Relaxed structures from a DFT study of the gas-phase protolysis Ru(C2H5)Cp(CO)2 + HN(CH3)2 → Ru(N(CH3)2)Cp(CO)2 + C2H6

They can include metastable forms and fragments. Learned potentials proposed many of the starting structures.

A free molecule (9 C, 11 H, 1 N, 2 O and 1 Ru atoms, singlet), relaxed in ωB97X-D3(BJ):
24
pbc="F F F"
Ru -0.62 -0.125 0.267
C 0.64 -0.984 -2.34
H -0.183 -0.562 -2.963
H 1.545 -0.999 -2.977
H 0.389 -2.032 -2.113
N 0.905 -0.239 -1.125
C 1.414 1.072 -1.481
H 1.662 1.658 -0.583
H 0.712 1.684 -2.093
H 2.345 0.967 -2.073
C -1.131 0.75 2.274
H -2.02 1.356 2.446
C -1.044 -0.657 2.408
H -1.856 -1.322 2.7
C 0.309 -1.055 2.102
H 0.707 -2.067 2.13
C 1.041 0.123 1.802
H 2.077 0.148 1.468
C 0.166 1.24 1.878
H 0.437 2.283 1.717
C -1.61 1.058 -0.785
O -2.25 1.801 -1.378
C -1.521 -1.596 -0.458
O -2.115 -2.503 -0.824
